Relaxed structures from a DFT study of the aqueous equilibrium [Ni(H2O)6]³⁺ ⇌ [Ni(OH)(H2O)5]²⁺ + H⁺

They can include metastable forms and fragments. Learned potentials proposed many of the starting structures.

A dissolved species (12 H, 1 Ni and 6 O atoms, charge +3, doublet), relaxed in B3LYP-D4 in a continuum of water:
19
pbc="F F F"
Ni 0 0 0
O 0.63 0.958 1.522
O 1.955 -0.509 -0.521
O -0.63 -0.957 -1.522
O 0.092 1.609 -1.011
O -0.092 -1.609 1.011
O -1.955 0.51 0.521
H 1.008 1.822 1.261
H -0.801 1.946 -1.228
H -0.564 -1.493 1.861
H -2.046 0.746 1.461
H 2.045 -0.746 -1.462
H -1.339 -0.482 -2.001
H -1.006 -1.822 -1.261
H 1.338 0.481 2.003
H 2.596 0.207 -0.366
H -2.596 -0.207 0.365
H 0.563 1.492 -1.861
H 0.802 -1.945 1.229

A dissolved species (12 H, 1 Ni and 6 O atoms, charge +3, doublet), relaxed in B3LYP-D4 in a continuum of water:
19
pbc="F F F"
Ni -0.001 0.068 0.028
O 1.889 0.269 0.138
O -0.187 2.019 0.75
O -1.902 -0.021 -0.039
O 0.216 -1.871 -0.693
O -0.055 -0.654 1.79
O 0.054 0.795 -1.732
H 2.267 0.475 -0.741
H -0.609 -2.249 -1.048
H 0.574 2.299 1.289
H -2.257 -0.563 0.695
H -0.499 1.6 -1.804
H 0.423 -1.507 1.847
H -2.234 -0.426 -0.866
H -0.274 0.169 -2.409
H -0.972 2.145 1.312
H 0.357 -0.058 2.447
H 2.338 -0.545 0.446
H 0.871 -1.947 -1.409

A dissolved species (12 H, 1 Ni and 6 O atoms, charge +3, doublet), relaxed in B3LYP-D4 in a continuum of water:
19
pbc="F F F"
Ni 0.005 -0.018 -0.069
O -0.269 0.345 1.961
O 0.259 -0.376 -2.113
O -0.134 -1.879 0.3
O -1.871 0.103 -0.384
O 0.14 1.843 -0.441
O 1.894 -0.175 0.124
H 2.127 -0.932 0.699
H -0.534 -0.757 -2.531
H -0.9 1.064 2.141
H 0.52 2.354 0.302
H -0.684 -2.056 1.09
H -2.404 -0.397 0.267
H 0.706 2.015 -1.221
H -0.538 -2.376 -0.44
H 2.312 0.614 0.525
H 0.553 0.594 2.42
H 0.984 -0.997 -2.304
H -2.169 1.033 -0.328

A dissolved species (12 H, 1 Ni and 6 O atoms, charge +3, doublet), relaxed in B3LYP-D4 in a continuum of water:
19
pbc="F F F"
Ni 0.032 -0.021 -0.058
O -0.747 1.351 -1.415
O -1.318 -1.292 -0.504
O 1.452 1.204 0.278
O 0.804 -1.397 1.304
O 1.122 -0.805 -1.414
O -1.069 0.741 1.293
H -1.643 1.648 -1.177
H -0.818 0.998 -2.32
H -1.38 -1.999 0.17
H -2.208 -0.891 -0.575
H 1.832 1.105 1.175
H 1.168 2.136 0.193
H 0.894 -1.049 2.209
H 1.69 -1.715 1.052
H 0.587 -1.175 -2.146
H 1.726 -0.149 -1.817
H -1.563 0.06 1.795
H -0.562 1.25 1.958

A dissolved species (12 H, 1 Ni and 6 O atoms, charge +3, doublet), relaxed in B3LYP-D4 in a continuum of water:
19
pbc="F F F"
Ni -0.001 0 0
O 1.17 1.475 -0.897
O 1.542 -0.652 0.902
O -1.543 0.652 -0.901
O -1.172 -1.474 0.897
O -0.301 1.184 1.464
O 0.3 -1.184 -1.464
H -1.5 0.441 -1.856
H -1.215 1.125 1.81
H 0.914 1.659 -1.818
H -2.113 -1.227 0.938
H 1.64 -1.623 0.83
H 1.211 -1.117 -1.816
H 1.494 -0.45 1.859
H -0.156 2.119 1.213
H -0.909 -1.666 1.815
H 0.164 -2.12 -1.212
H -1.638 1.624 -0.837
H 2.113 1.233 -0.928

A dissolved species (12 H, 1 Ni and 6 O atoms, charge +3, doublet), relaxed in B3LYP-D4 in a continuum of water:
19
pbc="F F F"
Ni -0.024 0.026 -0.067
O 0.658 -0.488 1.832
O -0.725 0.554 -1.962
O -1.53 -1.123 0.11
O -1.066 1.449 0.655
O 0.989 -1.361 -0.892
O 1.48 1.177 -0.248
H 1.06 -1.375 1.871
H -0.045 -0.49 2.507
H -0.074 0.392 -2.667
H -0.961 1.496 -2.029
H -1.819 -1.474 -0.757
H -1.35 -1.897 0.681
H -0.591 1.953 1.347
H -1.88 1.105 1.075
H 1.948 -1.175 -0.831
H 0.851 -2.235 -0.472
H 1.27 1.976 -0.773
H 1.81 1.489 0.619

A dissolved species (12 H, 1 Ni and 6 O atoms, charge +3, doublet), relaxed in B3LYP-D4 in a continuum of water:
19
pbc="F F F"
Ni 0.051 0.079 0.046
O -0.445 1.811 0.686
O 0.165 0.828 -1.697
O 0.654 -1.627 -0.547
O 2.049 0.61 0.342
O -1.944 -0.441 -0.249
O -0.103 -0.55 1.834
H -0.788 2.372 -0.039
H -1.152 1.765 1.36
H 1.074 0.779 -2.056
H -0.42 0.384 -2.343
H 0.512 -1.771 -1.505
H 0.199 -2.365 -0.092
H 2.618 -0.154 0.543
H 2.167 1.231 1.083
H -2.501 0.323 -0.484
H -2.07 -1.088 -0.966
H 0.73 -0.95 2.159
H -0.796 -1.235 1.923

A dissolved species (12 H, 1 Ni and 6 O atoms, charge +3, doublet), relaxed in B3LYP-D4 in a continuum of water:
19
pbc="F F F"
Ni 0.007 0.017 0.002
O 0.123 -1.643 -0.915
O 0.771 -0.952 1.684
O 1.789 0.433 -0.545
O -1.751 -0.336 0.636
O -0.851 0.848 -1.708
O -0.057 1.722 0.849
H 0.191 -2.382 -0.275
H -0.666 -1.827 -1.465
H 0.302 -0.724 2.507
H 1.705 -0.729 1.845
H 2.135 -0.24 -1.165
H 1.833 1.287 -1.022
H -2.393 -0.324 -0.103
H -1.831 -1.215 1.057
H -0.811 1.821 -1.701
H -0.408 0.574 -2.531
H 0.736 1.89 1.398
H -0.824 1.781 1.454

A dissolved species (12 H, 1 Ni and 6 O atoms, charge +3, quartet), relaxed in B3LYP-D4 in a continuum of water:
19
pbc="F F F"
Ni 0.173 -0.016 0.111
O 1.948 0.582 -0.532
O 0.455 0.88 1.855
O -0.114 -0.915 -1.668
O -1.628 -0.626 0.767
O 0.938 -1.709 0.79
O -0.601 1.712 -0.58
H 2.354 0.059 -1.249
H 2.021 1.521 -0.785
H 0.54 1.852 1.837
H -0.179 0.66 2.563
H -0.04 -0.333 -2.448
H -0.957 -1.396 -1.761
H -2.362 -0.005 0.604
H -1.919 -1.495 0.432
H 1.175 -2.376 0.119
H 0.444 -2.17 1.494
H -1.329 2.081 -0.046
H -0.918 1.692 -1.502

A dissolved species (14 H, 1 Ni and 7 O atoms, charge +3, quartet), relaxed in B3LYP-D4 in a continuum of water:
22
pbc="F F F"
Ni -0.013 -0.001 0.013
O 1.278 -0.556 1.614
O 1.313 1.621 0.326
O -1.272 -0.814 1.433
O -1.193 1.696 0.178
O 0.67 0.326 -1.937
O -1.69 -0.507 -1.161
O 0.709 -1.868 -0.488
H 1.42 0.186 2.232
H 2.164 -0.786 1.276
H 1.09 2.356 -0.277
H 2.233 1.377 0.107
H -1.991 -0.233 1.74
H -0.786 -1.094 2.228
H -2.127 1.474 0.008
H -1.169 2.111 1.06
H 0.444 1.216 -2.265
H 1.64 0.265 -2.006
H -2.136 -1.297 -0.804
H -1.424 -0.738 -2.07
H 0.444 -2.555 0.15
H 0.396 -2.178 -1.357

A dissolved species (12 H, 1 Ni and 6 O atoms, charge +3, quartet), relaxed in B3LYP-D4 in a continuum of water:
19
pbc="F F F"
Ni -0.065 0.049 -0.019
O 0.681 1.156 1.455
O 1.798 -0.456 -0.55
O -0.804 -1.064 -1.481
O 0.062 1.661 -1.196
O -0.187 -1.581 1.163
O -1.903 0.54 0.55
H 1.55 1.565 1.283
H -0.705 2.262 -1.151
H -0.476 -1.391 2.075
H -1.98 1.316 1.137
H 1.87 -1.193 -1.185
H -1.049 -1.977 -1.241
H -0.289 -1.111 -2.309
H 0.732 0.727 2.329
H 2.347 0.271 -0.9
H -2.448 -0.17 0.94
H 0.215 1.473 -2.14
H 0.65 -2.077 1.24

A dissolved species (12 H, 1 Ni and 6 O atoms, charge +3, quartet), relaxed in B3LYP-D4 in a continuum of water:
19
pbc="F F F"
Ni -0.003 0.024 0.089
O -0.438 0.935 -1.648
O 0.465 -0.887 1.78
O -1.98 -0.297 0.338
O 1.976 0.343 -0.17
O -0.237 1.743 1.008
O 0.216 -1.68 -0.91
H -0.03 0.54 -2.44
H -0.923 2.349 0.671
H -0.26 -1.353 2.236
H -0.317 -1.78 -1.723
H 2.184 0.918 -0.93
H -2.263 -0.404 1.265
H 1.227 -1.497 1.75
H 1.135 -1.914 -1.141
H 2.41 0.751 0.602
H 0.561 2.272 1.2
H -2.329 -1.071 -0.142
H -1.394 1.007 -1.834

A dissolved species (12 H, 1 Ni and 6 O atoms, charge +3, quartet), relaxed in B3LYP-D4 in a continuum of water:
19
pbc="F F F"
Ni 0.057 -0.135 0.013
O 1.371 -0.666 -1.377
O 1.036 -1.175 1.389
O -1.065 -1.712 -0.431
O 1.22 1.439 0.458
O -0.941 1.001 -1.304
O -1.299 0.342 1.425
H 2.258 -0.264 -1.308
H -1.796 -1.9 0.188
H 1.2 2.166 -0.193
H 1.879 -0.798 1.705
H -0.411 1.331 -2.053
H -2.051 0.872 1.1
H -0.942 0.815 2.199
H 1.086 -0.567 -2.305
H 0.531 -1.449 2.178
H -1.747 0.604 -1.684
H 1.051 1.843 1.33
H -1.438 -1.749 -1.332

A dissolved species (14 H, 1 Ni and 7 O atoms, charge +3, quartet), relaxed in B3LYP-D4 in a continuum of water:
22
pbc="F F F"
Ni 0.012 -0.008 -0.007
O -0.307 1.963 -0.751
O 0.554 -1.994 -0.441
O -0.347 1.229 1.677
O -1.534 -0.219 -1.34
O -1.338 -1.183 1.102
O 1.662 -0.229 1.213
O 1.381 0.214 -1.556
H -1.233 2.245 -0.623
H 0.229 2.611 -0.257
H -0.212 -2.591 -0.36
H 0.855 -2.064 -1.365
H -1.273 1.54 1.702
H -0.219 0.727 2.504
H -1.812 -1.145 -1.458
H -1.319 0.11 -2.232
H -2.152 -0.697 1.331
H -0.957 -1.467 1.954
H 2.277 -0.903 0.874
H 2.188 0.583 1.334
H 1.229 1.053 -2.027
H 2.314 0.226 -1.275

A dissolved species (12 H, 1 Ni and 6 O atoms, charge +3, quartet), relaxed in B3LYP-D4 in a continuum of water:
19
pbc="F F F"
Ni -0.044 0.032 -0.156
O -0.866 -1.183 1.277
O 0.962 1.176 1.191
O -0.978 -1.089 -1.52
O 1.516 -1.164 -0.121
O 0.732 1.157 -1.601
O -1.601 1.194 0.046
H -0.198 -1.583 1.864
H -1.488 -0.72 1.869
H 0.642 1.042 2.102
H 0.906 2.136 1.027
H -0.458 -1.309 -2.316
H -1.322 -1.932 -1.172
H 1.387 -2.11 0.084
H 2.301 -0.855 0.37
H 1.5 1.705 -1.354
H 0.982 0.68 -2.415
H -2.466 0.799 0.271
H -1.508 2.022 0.555

A dissolved species (12 H, 1 Ni and 6 O atoms, charge +3, quartet), relaxed in B3LYP-D4 in a continuum of water:
19
pbc="F F F"
Ni 0.142 0.004 -0.013
O 1.299 -1.406 0.781
O 0.763 -0.469 -1.82
O -1.313 -1.375 -0.244
O -0.538 0.464 1.798
O -0.968 1.462 -0.851
O 1.552 1.39 0.249
H 1.062 -2.329 0.571
H 1.427 -1.358 1.747
H 0.796 0.24 -2.49
H 0.353 -1.25 -2.238
H -1.472 -1.92 0.55
H -2.177 -0.998 -0.494
H -1.3 -0.046 2.13
H -0.722 1.407 1.969
H -1.432 2.046 -0.222
H -1.637 1.157 -1.492
H 1.768 1.92 -0.54
H 2.396 1.061 0.61

A dissolved species (12 H, 1 Ni and 6 O atoms, charge +3, doublet), relaxed in B3LYP-D4 in a continuum of water:
19
pbc="F F F"
Ni 0.005 -0.019 -0.067
O -0.273 0.357 1.96
O 0.263 -0.384 -2.108
O -0.156 -1.878 0.312
O -1.868 0.124 -0.389
O 0.162 1.84 -0.445
O 1.891 -0.199 0.137
H 2.108 -0.931 0.749
H -0.53 -0.762 -2.528
H -0.906 1.076 2.134
H 0.564 2.347 0.29
H -0.75 -2.051 1.07
H -2.407 -0.398 0.24
H 0.716 2.001 -1.235
H -0.514 -2.382 -0.446
H 2.322 0.601 0.5
H 0.548 0.611 2.419
H 0.987 -1.007 -2.297
H -2.162 1.053 -0.297

A dissolved species with 12 outer waters (36 H, 1 Ni and 18 O atoms, charge +3, doublet), relaxed in B3LYP-D4 in a continuum of water:
55
pbc="F F F"
Ni 0.094 -0.125 -0.365
O -0.293 0.38 1.42
O 0.333 -0.689 -2.185
O -0.418 -2.098 0.16
O -1.692 0.279 -0.855
O 0.725 1.789 -0.973
O 1.895 -0.543 0.012
H 1.96 -1.347 0.63
H -0.288 -1.451 -2.373
H -0.588 1.335 1.536
H 1.048 2.363 -0.234
H -1.038 -2.162 0.926
H -2.393 -0.118 -0.243
H 1.504 1.698 -1.591
H -0.855 -2.534 -0.61
H 2.369 0.201 0.501
H 0.426 0.186 2.099
H 1.264 -0.997 -2.386
H -1.843 1.269 -0.881
O -2.112 -2.269 2.312
H -1.798 -1.821 3.113
H -2.399 -3.15 2.602
O 1.573 -0.166 3.194
H 1.434 0.134 4.105
H 2.298 0.386 2.819
O 3.119 1.269 1.483
H 2.662 2.14 1.391
H 4.067 1.431 1.364
O -4 -2.216 -1.867
H -4.42 -1.602 -2.49
H -3.96 -1.727 -1.014
O 2.883 1.508 -2.528
H 2.962 0.549 -2.726
H 2.838 1.944 -3.393
O -1.806 2.921 -0.94
H -0.894 2.93 -1.294
H -2.356 3.424 -1.562
O 2.049 -2.486 1.749
H 1.197 -2.917 1.568
H 1.867 -1.871 2.492
O 1.508 3.407 1.102
H 1.732 4.327 0.899
H 0.609 3.414 1.503
O -1.391 -2.711 -2.296
H -2.37 -2.54 -2.241
H -1.272 -3.527 -2.805
O -1.096 2.871 1.705
H -1.545 3.063 0.85
H -1.729 3.073 2.41
O 2.832 -1.282 -2.863
H 3.36 -1.803 -2.237
H 2.97 -1.695 -3.731
O -3.589 -0.839 0.533
H -3.184 -1.352 1.274
H -4.251 -0.253 0.931

A dissolved species with 12 outer waters (36 H, 1 Ni and 18 O atoms, charge +3, doublet), relaxed in B3LYP-D4 in a continuum of water:
55
pbc="F F F"
Ni -0.038 -0.767 0.514
O -0.458 -0.547 2.581
O 0.301 -0.96 -1.528
O -0.458 -2.6 0.772
O -1.872 -0.335 0.124
O 0.378 1.062 0.356
O 1.782 -1.233 0.826
H 2.091 -0.871 1.715
H -0.507 -0.934 -2.088
H -0.799 0.354 2.821
H 0.821 1.465 1.166
H -1.435 -2.771 0.776
H -2.502 -1.006 0.498
H 0.955 1.285 -0.442
H -0.007 -3.241 0.116
H 2.401 -0.861 0.119
H 0.366 -0.642 3.099
H 0.902 -1.663 -1.866
H -2.154 0.592 0.431
O -1.282 1.974 3.149
H -1.839 2.148 2.349
H -1.826 2.182 3.923
O -1.434 3.627 -1.083
H -0.637 4.046 -0.723
H -1.114 3.074 -1.836
O -2.583 2.079 0.769
H -2.171 2.677 0.081
H -3.539 2.24 0.735
O 1.336 2.197 2.524
H 0.438 2.325 2.916
H 1.732 3.078 2.434
O 2.281 -0.261 3.195
H 3.089 -0.406 3.711
H 2.155 0.712 3.106
O 0.767 -4.293 -0.735
H 1.382 -3.794 -1.323
H 0.175 -4.776 -1.332
O 3.345 -0.387 -1.105
H 4.252 -0.119 -0.888
H 2.891 0.414 -1.46
O -0.557 1.993 -3.142
H -0.626 2.336 -4.046
H -1.121 1.183 -3.111
O 2.327 -2.646 -2.281
H 2.525 -2.769 -3.221
H 2.906 -1.914 -1.965
O 1.763 1.76 -1.756
H 1.003 1.836 -2.39
H 2.137 2.652 -1.68
O -2.03 -0.298 -2.733
H -2.681 -0.742 -3.299
H -2.407 -0.279 -1.833
O -3.141 -2.539 0.934
H -3.749 -2.969 0.311
H -3.528 -2.666 1.815

A dissolved species with 12 outer waters (36 H, 1 Ni and 18 O atoms, charge +3, doublet), relaxed in B3LYP-D4 in a continuum of water:
55
pbc="F F F"
Ni 0.055 0.071 -0.035
O 0.665 1.121 1.423
O 2.06 -0.398 -0.587
O -0.578 -0.977 -1.516
O 0.086 1.625 -1.094
O -0.001 -1.489 1.051
O -1.905 0.528 0.509
H 1.179 1.931 1.147
H -0.821 1.893 -1.468
H -0.372 -1.313 1.977
H -2 0.783 1.457
H 2.065 -0.76 -1.506
H -1.399 -0.597 -1.957
H -0.866 -1.883 -1.195
H 1.214 0.619 2.118
H 2.645 0.406 -0.628
H -2.544 -0.21 0.346
H 0.734 1.584 -1.881
H 0.918 -1.857 1.202
O 3.55 1.822 -0.891
H 3.16 2.471 -0.261
H 4.509 1.839 -0.751
O -1.537 -3.298 -0.644
H -1.543 -4.096 -1.195
H -1.035 -3.525 0.156
O -0.772 -1.043 3.504
H -1.25 -1.743 3.975
H -1.356 -0.246 3.514
O 1.693 -1.139 -3.193
H 2.01 -1.89 -3.717
H 0.766 -1.333 -2.954
O 1.896 -0.188 3.297
H 1.059 -0.563 3.645
H 2.309 -0.935 2.815
O 2.056 3.332 0.84
H 2.449 3.746 1.626
H 1.53 4.03 0.417
O -2.898 -0.208 -2.519
H -3.188 -0.596 -3.359
H -3.402 -0.667 -1.805
O -2.146 2.378 -2.18
H -2.586 1.509 -2.34
H -2.724 2.852 -1.562
O -3.589 -1.487 -0.224
H -3.024 -2.288 -0.294
H -4.403 -1.754 0.229
O 1.793 1.646 -3.046
H 1.848 0.703 -3.309
H 2.58 1.787 -2.475
O 2.546 -2.161 1.414
H 2.926 -3.042 1.278
H 2.722 -1.64 0.599
O -2.209 1.245 3.153
H -3.122 1.341 3.469
H -1.755 2.06 3.424

A dissolved species with 12 outer waters (36 H, 1 Ni and 18 O atoms, charge +3, doublet), relaxed in B3LYP-D4 in a continuum of water:
55
pbc="F F F"
Ni 0.335 0.191 0.011
O 1.023 1.406 1.621
O 2.15 -0.184 -0.457
O -0.347 -1.072 -1.533
O 0.292 1.696 -1.118
O 0.452 -1.302 1.181
O -1.45 0.619 0.512
H 1.404 2.271 1.324
H -0.616 1.85 -1.554
H -0.309 -1.394 1.871
H -1.52 0.834 1.488
H 2.202 -0.564 -1.381
H -1.209 -0.803 -1.95
H -0.495 -1.984 -1.177
H 1.74 0.92 2.084
H 2.734 0.642 -0.471
H -2.182 -0.042 0.304
H 0.977 1.686 -1.871
H 1.285 -1.2 1.719
O 1.981 -1.031 -2.978
H 2.382 -1.841 -3.329
H 1.045 -1.242 -2.768
O -1.929 2.171 -2.356
H -2.357 1.288 -2.476
H -2.552 2.691 -1.825
O 2.59 -0.623 2.652
H 2.606 -0.86 3.593
H 3.479 -0.822 2.317
O 2.096 1.766 -2.998
H 2.846 1.924 -2.387
H 2.171 0.818 -3.233
O 2.136 3.74 0.768
H 2.507 4.34 1.434
H 1.572 4.294 0.204
O -1.366 1.185 3.091
H -0.444 1.474 2.93
H -1.843 1.967 3.409
O -3.538 -0.895 0.016
H -4.328 -0.491 0.409
H -3.429 -1.782 0.451
O 3.644 1.957 -0.665
H 4.576 1.91 -0.405
H 3.236 2.681 -0.131
O -2.875 -3.189 1.222
H -2.12 -3.487 0.66
H -3.442 -3.961 1.364
O -1.349 -1.659 2.951
H -1.691 -0.765 3.143
H -2.056 -2.155 2.481
O -0.611 -3.493 -0.306
H -0.284 -4.313 -0.707
H 0.068 -3.216 0.336
O -2.766 -0.404 -2.515
H -3.174 -0.877 -3.256
H -3.251 -0.668 -1.696
